Relaxed surfaces of Ti3Ni4Ga2 (R-3m)

Miller indices refer to the conventional cell with roughly a = 4.2 Å, c = 25.2 Å. A slab's termination, or an adsorbate's site, needn't be the most stable one. Unless it was free, the lattice is the bulk crystal's, which may come from another functional.

A (11-20) slab (10 Ga, 20 Ni and 15 Ti atoms), relaxed in r2SCAN:
45
Lattice="7.0578 0 0 2.3526 8.5639 0 0 0 22.8496" pbc="T T F"
Ti 0 0 7.26
Ga 4.774 1.65 7.315
Ga 4.637 6.914 7.315
Ti 2.373 3.396 7.382
Ti 7.038 5.168 7.382
Ni 2.416 0.854 7.477
Ni 7.114 2.61 7.478
Ni 2.297 5.954 7.478
Ni 6.994 7.71 7.477
Ni 5.955 0.747 9.346
Ni 3.502 2.663 9.346
Ni 5.908 5.9 9.346
Ni 3.455 7.817 9.346
Ti 3.529 0 9.409
Ga 1.191 1.777 9.411
Ti 5.869 3.327 9.36
Ti 3.542 5.237 9.36
Ga 8.219 6.787 9.411
Ti 0 0 11.425
Ni 2.346 0.842 11.425
Ga 4.719 1.715 11.425
Ni 7.047 2.653 11.425
Ti 2.38 3.387 11.425
Ti 7.03 5.177 11.425
Ni 2.363 5.91 11.425
Ga 4.692 6.848 11.425
Ni 7.064 7.722 11.425
Ti 3.529 0 13.441
Ga 1.191 1.777 13.439
Ga 8.219 6.787 13.439
Ni 5.955 0.747 13.504
Ni 3.502 2.663 13.504
Ti 5.869 3.327 13.489
Ti 3.542 5.237 13.489
Ni 5.908 5.9 13.504
Ni 3.455 7.817 13.504
Ni 2.416 0.854 15.373
Ni 7.114 2.61 15.372
Ni 2.297 5.954 15.372
Ni 6.994 7.71 15.373
Ga 4.774 1.65 15.534
Ti 2.373 3.396 15.468
Ti 7.038 5.168 15.468
Ga 4.637 6.914 15.534
Ti 0 0 15.59

A (11-20) slab with F added as an adsorbate (1 F, 10 Ga, 20 Ni and 15 Ti atoms), relaxed in r2SCAN with the first 27 atoms held:
46
Lattice="7.0578 0 0 2.3526 8.5639 0 0 0 22.8496" pbc="T T F"
Ti 0 0 6.01
Ga 4.774 1.65 6.065
Ti 2.373 3.396 6.132
Ti 7.038 5.168 6.132
Ga 4.637 6.914 6.065
Ni 2.416 0.854 6.227
Ni 7.114 2.61 6.228
Ni 2.297 5.954 6.228
Ni 6.994 7.71 6.227
Ni 5.955 0.747 8.096
Ni 3.502 2.663 8.096
Ti 5.869 3.327 8.11
Ti 3.542 5.237 8.11
Ni 5.908 5.9 8.096
Ni 3.455 7.817 8.096
Ti 3.529 0 8.159
Ga 1.191 1.777 8.161
Ga 8.219 6.787 8.161
Ti 0 0 10.175
Ni 2.346 0.842 10.175
Ga 4.719 1.715 10.175
Ni 7.047 2.653 10.175
Ti 2.38 3.387 10.175
Ti 7.03 5.177 10.175
Ni 2.363 5.91 10.175
Ga 4.692 6.848 10.175
Ni 7.064 7.722 10.175
Ti 3.528 0.004 12.182
Ni 5.96 0.766 12.216
Ga 1.206 1.803 12.201
Ti 5.871 3.339 12.242
Ni 5.894 5.914 12.246
Ga 8.209 6.8 12.176
Ni 3.448 7.815 12.221
Ni 3.542 2.652 12.294
Ti 3.52 5.219 12.27
Ni 2.448 0.864 14.079
Ni 7.098 2.624 14.122
Ni 2.275 6.017 14.107
Ni 7.006 7.711 14.119
Ti 7.017 5.193 14.204
Ti 0.011 0.028 14.327
Ga 4.81 1.626 14.268
Ga 4.633 6.944 14.27
Ti 2.379 3.424 14.423
F 2.928 3.444 16.116

A (11-20) slab with F added as an adsorbate (1 F, 10 Ga, 20 Ni and 15 Ti atoms), relaxed in r2SCAN with the first 27 atoms held:
46
Lattice="7.0578 0 0 2.3526 8.5639 0 0 0 22.8496" pbc="T T F"
Ti 0 0 6.01
Ga 4.774 1.65 6.065
Ti 2.373 3.396 6.132
Ti 7.038 5.168 6.132
Ga 4.637 6.914 6.065
Ni 2.416 0.854 6.227
Ni 7.114 2.61 6.228
Ni 2.297 5.954 6.228
Ni 6.994 7.71 6.227
Ni 5.955 0.747 8.096
Ni 3.502 2.663 8.096
Ti 5.869 3.327 8.11
Ti 3.542 5.237 8.11
Ni 5.908 5.9 8.096
Ni 3.455 7.817 8.096
Ti 3.529 0 8.159
Ga 1.191 1.777 8.161
Ga 8.219 6.787 8.161
Ti 0 0 10.175
Ni 2.346 0.842 10.175
Ga 4.719 1.715 10.175
Ni 7.047 2.653 10.175
Ti 2.38 3.387 10.175
Ti 7.03 5.177 10.175
Ni 2.363 5.91 10.175
Ga 4.692 6.848 10.175
Ni 7.064 7.722 10.175
Ti 3.529 0 12.184
Ni 5.939 0.742 12.223
Ga 1.195 1.788 12.174
Ga 8.215 6.775 12.175
Ni 3.471 7.822 12.223
Ni 3.498 2.666 12.26
Ti 5.867 3.361 12.253
Ti 3.543 5.203 12.253
Ni 5.913 5.898 12.261
Ni 2.397 0.892 14.103
Ni 7.041 2.485 14.059
Ni 2.368 6.077 14.06
Ni 7.012 7.671 14.103
Ti -0.001 -0.001 14.322
Ga 4.737 1.639 14.265
Ti 2.297 3.386 14.346
Ti 7.111 5.179 14.345
Ga 4.673 6.924 14.267
F 1.178 4.285 15.761
